Relaxed structures from a DFT study of a free-standing (111) film of 4 cation layers cut from cubic (Fm-3m) ZrO2; bare

They can include metastable forms, forms that only their symmetry keeps from distorting, and reference structures, such as a clean host or a free molecule. Many lattices were held, and may come from another functional. Learned potentials proposed many of the starting structures, and made any amorphous part.

A film (32 O and 16 Zr atoms), relaxed in r2SCAN+rVV10:
48
Lattice="7.1838 0 0 3.5919 6.2214 0 0 0 24.6" pbc="T T F"
O 1.997 1.113 7.005
O 7.385 4.223 7.006
O 5.342 0.999 7.193
O 3.546 4.11 7.193
Zr 3.609 2.067 7.845
Zr 8.997 5.178 7.845
Zr 7.242 2.122 7.935
Zr 5.446 5.232 7.935
O 0.21 0.119 8.541
O 5.598 3.229 8.541
O 8.902 3.041 8.751
O 7.106 6.152 8.751
O 3.767 2.154 9.944
O 9.155 5.265 9.943
O 7.065 1.999 10.168
O 5.27 5.11 10.168
Zr 3.624 0.008 10.824
Zr 1.828 3.118 10.824
Zr 5.397 3.11 10.801
Zr 3.601 6.221 10.801
O 1.956 1.12 11.434
O 7.344 4.23 11.435
O 5.266 0.949 11.68
O 3.47 4.06 11.68
O 0.141 0.062 12.919
O 5.529 3.173 12.919
O 8.83 3.015 13.164
O 7.034 6.126 13.164
Zr 1.775 1.016 13.775
Zr 5.384 1.033 13.797
Zr 3.588 4.144 13.797
Zr 7.163 4.127 13.775
O 3.716 2.144 14.43
O 9.104 5.255 14.43
O 7.03 1.961 14.655
O 5.235 5.071 14.655
O 1.901 1.065 15.848
O 7.289 4.175 15.848
O 5.18 0.92 16.057
O 3.384 4.031 16.057
Zr 3.517 2.061 16.665
Zr 8.905 5.172 16.665
Zr 7.183 2.057 16.754
Zr 5.387 5.167 16.754
O 0.057 0.023 17.406
O 5.444 3.134 17.406
O 8.822 2.963 17.595
O 7.026 6.073 17.594

A film (32 O and 16 Zr atoms), relaxed in r2SCAN+rVV10 with its symmetry held:
48
Lattice="7.1838 0 0 3.5919 6.2214 0 0 0 24.3" pbc="T T F"
O 1.796 1.037 7
O 5.388 1.037 7
O 3.592 4.148 7
O 7.184 4.148 7
Zr 3.592 2.074 7.787
Zr 7.184 2.074 7.787
Zr 5.388 5.184 7.787
Zr 8.98 5.184 7.787
O 0 0 8.524
O 3.592 0 8.524
O 1.796 3.111 8.524
O 5.388 3.111 8.524
O 3.592 2.074 9.931
O 7.184 2.074 9.931
O 5.388 5.184 9.931
O 8.98 5.184 9.931
Zr 0 0 10.673
Zr 3.592 0 10.673
Zr 1.796 3.111 10.673
Zr 5.388 3.111 10.673
O 1.796 1.037 11.405
O 5.388 1.037 11.405
O 3.592 4.148 11.405
O 7.184 4.148 11.405
O 0 0 12.895
O 3.592 0 12.895
O 1.796 3.111 12.895
O 5.388 3.111 12.895
Zr 1.796 1.037 13.627
Zr 5.388 1.037 13.627
Zr 3.592 4.148 13.627
Zr 7.184 4.148 13.627
O 3.592 2.074 14.369
O 7.184 2.074 14.369
O 5.388 5.184 14.369
O 8.98 5.184 14.369
O 1.796 1.037 15.776
O 5.388 1.037 15.776
O 3.592 4.148 15.776
O 7.184 4.148 15.776
Zr 3.592 2.074 16.513
Zr 7.184 2.074 16.513
Zr 5.388 5.184 16.513
Zr 8.98 5.184 16.513
O 0 0 17.3
O 3.592 0 17.3
O 1.796 3.111 17.3
O 5.388 3.111 17.3

A film (32 O and 16 Zr atoms), relaxed in r2SCAN+rVV10:
48
Lattice="7.1838 0 0 3.5919 6.2214 0 0 0 24.6" pbc="T T F"
O 5.185 1.12 7
O 6.978 4.227 6.993
O 1.847 1.015 7.187
O 3.64 4.121 7.187
Zr 3.576 2.079 7.839
Zr 5.375 5.189 7.84
Zr 7.132 2.142 7.928
Zr 8.932 5.252 7.929
O 6.98 0.133 8.533
O 8.769 3.249 8.54
O 5.469 3.055 8.749
O 7.263 6.156 8.747
O 3.418 2.164 9.936
O 5.214 5.28 9.943
O 7.308 2.01 10.166
O 9.107 5.126 10.168
Zr 3.563 0.02 10.823
Zr 7.18 0.014 10.799
Zr 5.359 3.131 10.825
Zr 8.975 3.124 10.8
O 5.226 1.134 11.439
O 7.027 4.24 11.431
O 1.927 0.967 11.683
O 3.718 4.068 11.682
O 7.051 0.08 12.917
O 8.846 3.195 12.922
O 5.542 3.024 13.169
O 7.337 6.13 13.166
Zr 1.795 1.029 13.802
Zr 5.412 1.023 13.778
Zr 3.591 4.139 13.803
Zr 7.207 4.134 13.779
O 3.462 2.138 14.433
O 5.256 5.253 14.438
O 7.351 1.985 14.662
O 9.151 5.103 14.664
O 5.304 1.108 15.856
O 7.101 4.215 15.852
O 1.997 0.908 16.067
O 3.794 4.015 16.065
Zr 3.634 2.008 16.674
Zr 5.431 5.119 16.675
Zr 7.194 2.075 16.763
Zr 8.99 5.186 16.763
O 7.13 0.028 17.416
O 8.924 3.142 17.417
O 5.592 3.042 17.607
O 7.384 6.147 17.604
